Relaxed surfaces of SrSi4O9 (P321)

Miller indices refer to the conventional cell with roughly a = 11.0 Å, c = 4.5 Å. A slab's termination, or an adsorbate's site, needn't be the most stable one. Unless it was free, the lattice is the bulk crystal's, which may come from another functional.

A (11-21) slab (81 O, 36 Si and 9 Sr atoms), relaxed in r2SCAN with the first 45 atoms held:
126
Lattice="11.9072 0 0 -3.4149 11.407 0 0 0 25.7716" pbc="T T F"
O 0.622 6.043 10.863
O -0.777 8.401 11.109
O 6.781 0.864 11.181
Si 3.097 9.568 11.528
O 4.114 3.096 11.555
O -0.001 1.769 11.825
Si 1.611 2.164 11.849
O 3.387 7.986 11.906
O 8.827 8.929 11.884
Si 8.317 0.509 11.965
O 8.694 2.232 11.978
O 4.519 10.197 11.975
Si 8.601 6.145 12.193
O 1.786 3.728 12.274
Si 3.385 4.547 12.325
O 4.911 5.495 12.326
O 9.104 4.599 12.405
O 1.795 10.04 12.405
O -1.944 6.865 12.679
Si -1.548 8.584 12.685
O -1.171 10.304 12.678
O 9.86 0.177 12.753
Si 11.049 1.209 13.121
O 2.318 1.344 13.107
Si 8.278 3.349 13.07
O 6.679 3.765 13.062
O 2.583 5.9 13.194
O 7.303 6.373 13.188
Si 6.086 5.27 13.433
Si 3.303 7.342 13.433
O 7.557 0.674 13.548
Sr 5.073 1.528 13.476
Sr 0.008 5.298 13.476
O -0.007 8.234 13.464
Sr 6.766 9.088 13.505
Si 1.157 9.325 13.735
Si -1.688 11.365 13.785
O 0.102 0.137 13.906
O 10.79 2.616 13.877
O 3.856 3.85 13.914
O 4.752 7.484 14.168
O 2.315 8.316 14.344
O -2.324 8.744 14.257
O 0.915 10.675 14.59
O 8.473 3.137 14.663
O 2.301 9.066 7.512
O 1.792 0.82 8.04
O 7.381 11.031 8.226
O 6.701 0.032 8.415
O 7.263 5.729 8.359
O 1.884 6.064 8.436
Si 2.026 7.708 8.457
Si 3.4 9.762 8.608
O 5.056 9.751 8.564
Si 0.358 0.211 8.666
O 3.193 3.069 8.79
O 7.323 2.524 8.895
Si 1.699 2.296 9.037
O 0.012 1.731 9.112
Si 7.158 4.157 9.051
O 3.482 7.925 9.137
O 0.524 8.04 9.065
O 8.635 7.975 9.116
Si 8.63 6.279 9.342
Si 6.205 10.598 9.326
O 0.989 3.81 9.479
O -1.579 6.265 9.501
Si 6.576 1.174 9.56
O 4.979 1.548 9.64
O 5.578 4.195 9.576
O 8.646 4.498 9.638
O -2.549 10.435 9.713
Si 4.38 3.044 9.928
Si 1.699 5.23 9.856
Si -0.377 7.171 10.147
O 2.522 9.889 10.064
O 9.123 0.441 10.231
Sr 5.195 6.72 10.199
Sr 10.256 2.923 10.263
Si 8.501 9.114 10.289
O 6.909 9.492 10.325
Sr 0.012 10.663 10.307
O 2.18 1.554 10.476
O 3.106 5.199 10.656
O 7.853 6.47 10.809
O 5.874 5.358 15.026
Si 8.157 0.593 15.077
O 10.492 4.572 15.069
O -1.454 11.19 15.338
O 6.798 7.757 15.435
O 4.956 10.405 15.353
Si 10.099 2.903 15.477
O 1.794 4.318 15.532
Si 3.461 4.44 15.461
O 9.576 1.221 15.618
O 3.928 1.27 15.656
Si 5.255 6.937 15.85
Si -1.675 8.319 15.781
O 6.856 1.128 15.958
O 3.727 6.023 15.958
O -1.032 6.82 16.009
Si 0.066 11.002 16.146
O -0.184 2.482 16.187
O -0.434 9.254 16.332
O 4.207 3.52 16.592
Si 10.292 5.216 16.554
Si 0.888 3.59 16.744
Si 7.713 7.198 16.677
O 4.483 8.302 16.722
Sr 6.98 3.868 16.786
O 8.705 5.884 16.823
Sr 1.924 8.019 16.818
O 8.876 8.415 16.766
Sr 11.812 0.044 16.881
O 9.542 3.626 16.946
Si 5.064 9.854 16.941
O 1.61 10.535 16.881
Si 3.584 1.943 17.132
Si 6.078 0.32 17.215
O -0.074 4.833 17.329
O 6.311 6.494 17.284
O 6.525 10.047 17.484
O 2.896 0.408 17.558
O 2.049 2.769 17.571
O 3.922 10.789 17.772
O 5.243 1.569 17.903

A (10-10) slab (54 O, 24 Si and 6 Sr atoms), relaxed in r2SCAN:
84
Lattice="4.4891 0 0 0 11.0285 0 0 0 34.9404" pbc="T T F"
O 1.517 0.437 7.674
O 2.208 3.139 8.284
O 3.711 9.648 8.436
Si 2.331 1.601 8.534
O 3.892 1.144 8.736
Si 0.384 10.816 8.67
Sr 0.137 4.29 9.252
O 1.725 6.053 9.434
O 1.308 9.789 9.641
Si 2.867 9.433 9.809
O 1.634 1.254 10.06
O 3.017 8.097 10.702
Si 2.301 6.54 10.808
O 3.547 10.618 10.828
O 3.56 5.553 11.235
Si 2.63 0.892 11.285
O 3.159 2.354 11.743
O 1.143 4.241 11.86
O 1.175 6.79 12.017
O 2.044 0.205 12.632
Si 0.096 5.491 12.637
Si 2.301 3.453 12.679
Sr 0 8.963 12.859
O 3.5 4.255 13.431
O 3.538 6.77 13.421
O 1.432 2.511 13.763
Si 1.759 0.932 14.093
O 1.133 5.364 14.119
Si 2.313 6.436 14.429
O 0.531 10.971 14.443
O 1.45 7.822 14.779
O 2.991 1.146 15.111
O 3.022 9.679 15.159
Sr 0.049 3.674 15.81
O 3.103 5.999 15.83
Si 4.008 10.953 15.871
Si 1.825 8.924 15.95
O 0.538 1.173 16.585
O 0.562 9.707 16.586
O 2.262 8.07 17.276
O 2.999 10.962 17.305
Si 2.698 6.49 17.352
Si 1.791 0.976 17.588
O 1.49 5.448 17.636
O 2.227 2.556 17.664
O 3.927 4.192 18.354
O 3.951 6.687 18.356
Si 2.664 3.409 18.99
O 1.386 0.484 19.11
Si 0.481 5.439 19.07
Sr 4.441 9.188 19.13
O 1.467 4.165 19.781
O 1.498 6.66 19.829
O 3.039 2.307 20.162
Si 2.176 0.922 20.512
O 3.958 5.456 20.498
Si 2.73 6.446 20.847
O 3.357 10.878 20.822
O 3.057 8.026 21.178
O 0.951 1.256 21.519
O 0.989 9.769 21.509
Sr 0 3.449 22.081
O 2.445 5.719 22.308
Si 2.188 8.967 22.261
Si 4.393 11.005 22.303
O 3.314 1.276 22.924
O 3.346 9.755 23.08
O 1.33 7.868 23.198
O 0.929 0.039 23.705
Si 1.86 6.406 23.655
Si 2.188 1.025 24.132
O 0.942 5.104 24.112
O 1.472 2.583 24.238
O 2.856 6.769 24.88
Si 1.622 3.918 25.131
O 3.181 4.274 25.3
O 2.764 0.538 25.506
Sr 4.352 9.804 25.688
O 0.597 6.658 26.204
Si 4.105 5.302 26.271
Si 2.159 7.115 26.407
O 0.778 4.134 26.504
O 2.282 8.653 26.657
O 2.972 5.952 27.266

A (01-11) slab (81 O, 36 Si and 9 Sr atoms), relaxed in r2SCAN with the first 44 atoms held:
126
Lattice="11.0285 0 0 -5.5143 10.5534 0 0 0 27.5168" pbc="T T F"
O 5.518 7.382 11.691
O 8.049 3.469 11.763
Si 6.485 3.958 11.973
O -1.249 8.702 12.078
O 1.238 8.685 12.086
O 9.811 1.641 12.223
O 1.296 1.764 12.165
Si 1.002 4.434 12.223
Sr 3.692 9.606 12.272
O 0.574 6.03 12.386
O 4.261 5.424 12.612
O 6.763 5.418 12.614
Si 0 9.779 12.703
O 5.767 2.864 12.96
Si 9.025 2.864 12.96
Si 5.514 6.503 13.218
O 4.261 0.305 13.309
O 6.763 0.311 13.307
O -4.94 10.252 13.535
Sr -1.823 6.676 13.649
Si 1.002 1.294 13.698
O -1.218 4.088 13.698
O 1.296 3.965 13.756
O 4.265 7.58 13.843
O 6.752 7.597 13.835
Si 6.485 1.77 13.948
O 8.049 2.259 14.158
O 0.004 8.9 14.23
Si -4.464 9.036 14.546
O 2.406 1.359 14.581
Si 3.493 0.124 14.722
O -0.078 2.056 14.653
O 5.525 5.639 14.755
O -2.884 9.294 14.899
Si 0 3.819 14.992
Sr 3.645 3.819 14.992
O 2.631 8.897 15.085
O 5.525 1.999 15.228
O -0.078 5.582 15.331
Si 3.493 7.515 15.261
O 2.406 6.279 15.402
Si 1.05 9.156 15.437
O 8.049 5.379 15.825
O 5.518 9.291 15.754
O 0.465 2.942 7.16
O 0.573 7.567 7.448
O 7.736 1.833 7.585
Sr -1.633 4.171 7.645
O 5.152 3.575 8.022
Sr 2.72 8.04 8.042
O 3.743 10.192 8.019
O 1.04 0.37 8.218
Si 0.535 1.941 8.335
Si 6.443 2.534 8.33
O -1.613 6.27 8.305
Si -0.485 7.337 8.596
Si 8.75 0.962 8.652
O 5.636 1.262 8.999
O -1.038 2.016 9.082
O 7.204 3.785 9.05
Si 5.629 4.623 9.283
O -1.262 8.693 9.26
O 6.388 6.058 9.411
O 6.08 8.582 9.439
O 1.396 9.256 9.481
Si -4.511 10.12 9.628
O 4.081 5.341 9.656
O 1.261 2.274 9.786
Si 6.462 0.121 9.93
O 0.306 6.845 10.022
O 7.912 0.93 10.086
Si 6.483 7.317 10.381
O -3.037 10.099 10.431
Si -2.051 8.759 10.64
O -0.062 0.253 10.659
Sr 3.602 1.875 10.696
O 5.478 3.766 10.744
O -3.029 7.485 10.921
Si 0.066 1.96 11.018
O 2.721 6.973 11.088
O 5.48 0.188 11.228
Si 3.492 5.536 11.155
Si 1.112 7.248 11.321
O -0.117 3.642 11.354
O 2.411 4.321 11.407
O 4.366 0.017 16.081
Si 6.452 5.78 16.06
Si 1.01 6.362 16.173
O 1.322 3.594 16.264
O -1.196 3.569 16.359
O 1.215 10.472 16.414
Sr 9.166 1.165 16.462
O 0.606 7.926 16.473
Si 5.546 1.12 16.618
O 6.537 7.227 16.785
O 4.009 7.546 16.846
O 5.758 4.63 17.035
Si -2.079 4.728 17.044
Si 5.408 8.4 17.21
O 6.766 2.13 17.314
O 4.416 1.677 17.693
O 1.368 5.896 17.69
Si 1.457 3.19 17.822
O -1.209 5.85 17.903
O 4.798 9.957 17.898
Si 6.494 3.542 18.033
O 1.408 1.588 18.073
O 7.97 4.182 18.242
O 2.953 3.713 18.353
Sr -0.822 8.572 18.504
O -2.678 9.852 18.7
O 0.362 3.885 18.844
Si 0.158 5.493 18.771
Si 4.029 2.613 18.929
O 5.617 8.073 18.947
Si 2.126 0.601 19.197
O 8.458 1.209 19.161
O 5.439 3.375 19.31
Sr 2.804 7.15 19.261
O 1.499 9.296 19.318
Si 5.275 9.605 19.433
Si 2.654 10.325 19.581
O 0.417 6.518 19.931
O 3.195 1.657 19.967
O 0.818 0.063 20.101
O 3.875 9.491 20.324

A (20-21) slab (108 O, 48 Si and 12 Sr atoms), relaxed in r2SCAN with the first 74 atoms held:
168
Lattice="11.0285 0 0 5.5143 13.1084 0 0 0 29.5122" pbc="T T F"
O 8.623 9.748 12
Si 4.544 9.008 12.149
O 11.025 0.496 12.341
O 10.454 2.913 12.264
Sr 12.851 11.524 12.276
Si 4.464 0.74 12.583
Si 5.514 11.862 12.596
O 8.398 1.292 12.653
O 14.008 9.023 12.681
O 11.107 9.558 12.674
O 5.504 5.26 12.773
O 5.261 7.687 12.803
Si 13.032 7.687 12.803
O 5.504 10.114 12.833
O 11.107 5.815 12.932
O 2.98 6.35 12.925
O 2.884 0.973 12.953
Si 9.978 1.525 13.022
Si 5.514 3.512 13.01
O 5.51 1.769 13.265
Sr 1.823 3.849 13.33
O 10.454 12.461 13.342
Si 4.544 6.366 13.457
O 8.623 5.625 13.606
O 6.767 12.028 13.822
O 15.294 12.023 13.827
Si 10.027 6.423 13.991
O 9.732 8.021 14.119
Si 2.021 0.3 14.174
O 6.763 3.697 14.242
O 12.246 7.922 14.212
O 4.276 3.684 14.254
Sr 7.383 9.224 14.438
Si 11.029 9.224 14.438
O 1.249 1.643 14.635
O 9.79 1.656 14.622
Si 7.535 5.04 14.703
O 12.246 10.526 14.665
O 9.732 10.427 14.758
Si 10.027 12.025 14.886
O 4.265 6.425 15.05
O 6.767 6.42 15.054
O 8.623 12.823 15.271
Si 15.572 12.083 15.42
Sr 7.337 1.491 15.547
O 10.454 5.987 15.535
O 11.025 3.57 15.612
Si 11.029 1.828 15.867
Si 4.464 3.815 15.854
O 8.398 4.367 15.924
O 11.107 12.633 15.945
O 5.504 8.334 16.044
O 14.008 12.098 15.952
O 11.018 0.08 16.104
O 5.261 10.761 16.074
Si 13.032 10.761 16.074
O 2.884 4.047 16.224
O 11.107 8.89 16.203
O 14.008 9.425 16.196
Si 9.978 4.599 16.293
Si 5.514 6.586 16.281
O 5.51 4.844 16.536
O 4.94 2.427 16.613
Sr 12.851 6.924 16.601
Si 4.544 9.44 16.728
O 8.623 8.7 16.877
O 1.253 1.994 17.093
O 9.78 1.989 17.098
Si 10.027 9.497 17.262
Si 2.021 3.374 17.445
O 9.732 11.096 17.39
O 4.276 6.758 17.525
O 6.763 6.772 17.513
O 12.246 10.996 17.483
O 11.437 10.69 8.099
O 4.594 7.636 8.269
O 6.721 0.232 8.46
Si 12.479 11.8 8.777
O 5.217 10.154 8.907
O 9.871 12.656 8.85
O 13.956 11.248 9.025
Sr 12.747 8.212 9.097
O 16.321 12.794 9.091
O 4.996 2.13 9.248
Si 4.511 6.211 9.2
O 5.106 4.682 9.262
O 2.902 5.982 9.316
Si 10.22 11.043 9.319
O 2.757 3.477 9.505
O 11.525 6.034 9.456
Si 5.366 8.601 9.508
Sr 1.937 0.383 9.643
O 11.37 3.395 9.609
O 8.557 10.827 9.558
Si 15.552 11.514 9.567
Si 5.479 0.598 9.65
Si 12.633 4.695 9.722
Si 4.33 3.4 9.974
O 10.518 9.486 10.083
O 5.614 6.92 10.174
O 11.584 11.689 10.249
O 8.831 2.582 10.325
O 6.825 8.958 10.323
O 4.132 8.805 10.613
Si 10.169 3.442 10.689
O 6.745 0.909 10.814
Si 7.623 10.302 10.781
O 9.768 4.993 10.922
O 4.357 0.489 11.027
Sr 7.497 5.863 11.18
Si 11.092 6.119 11.179
O 12.422 4.906 11.316
O 15.293 11.545 11.258
O 6.825 11.599 11.334
Si 7.665 2.077 11.353
O 9.796 7.371 11.381
O 12.251 7.492 11.412
O 4.319 3.373 11.637
Si 10.05 8.98 11.555
O 6.866 3.413 11.818
Sr 7.368 12.274 17.461
Si 11.103 12.22 17.7
O 9.843 4.761 17.904
O 12.333 4.646 18.015
Si 7.541 8.127 17.982
O 6.722 0.408 18.121
Si 4.512 2.084 18.102
O 4.236 0.457 18.193
O 4.101 9.493 18.293
O 3.098 2.755 18.527
O 11.325 6.704 18.517
O 6.794 9.496 18.509
O 5.393 11.506 18.551
Si 10.004 2.056 18.723
O 10.388 8.921 18.837
Sr 7.488 4.784 18.876
O 5.57 2.697 19.143
Si 4.445 6.972 19.141
O 8.439 2.099 19.21
Si 11.129 5.001 19.178
O 8.401 7.456 19.189
Si 10.025 7.273 19.282
Si 5.353 9.82 19.338
Si 7.493 0.786 19.527
O 10.853 3.217 19.512
O 10.838 11.894 19.502
O 10.653 0.706 19.568
O 13.908 7.073 19.564
Si 15.581 12.241 19.696
O 5.08 5.569 19.786
O 13.973 12.567 19.845
Si 9.573 12.865 19.822
O 5.252 8.191 19.915
Sr 12.693 9.505 19.868
O 8.029 12.567 19.885
O 9.909 5.845 20.148
O 12.325 5.076 20.455
Sr 1.782 2.026 20.597
O 4.755 10.814 20.627
Si 5.356 2.358 20.79
O 4.305 0.997 20.856
O 6.705 1.309 20.854
Si 13.155 6.405 20.915
O 3.795 3.279 20.991
Si 4.532 4.726 21.103
O 12.357 7.677 21.423
O 5.943 3.844 21.484
O 3.46 5.765 21.771
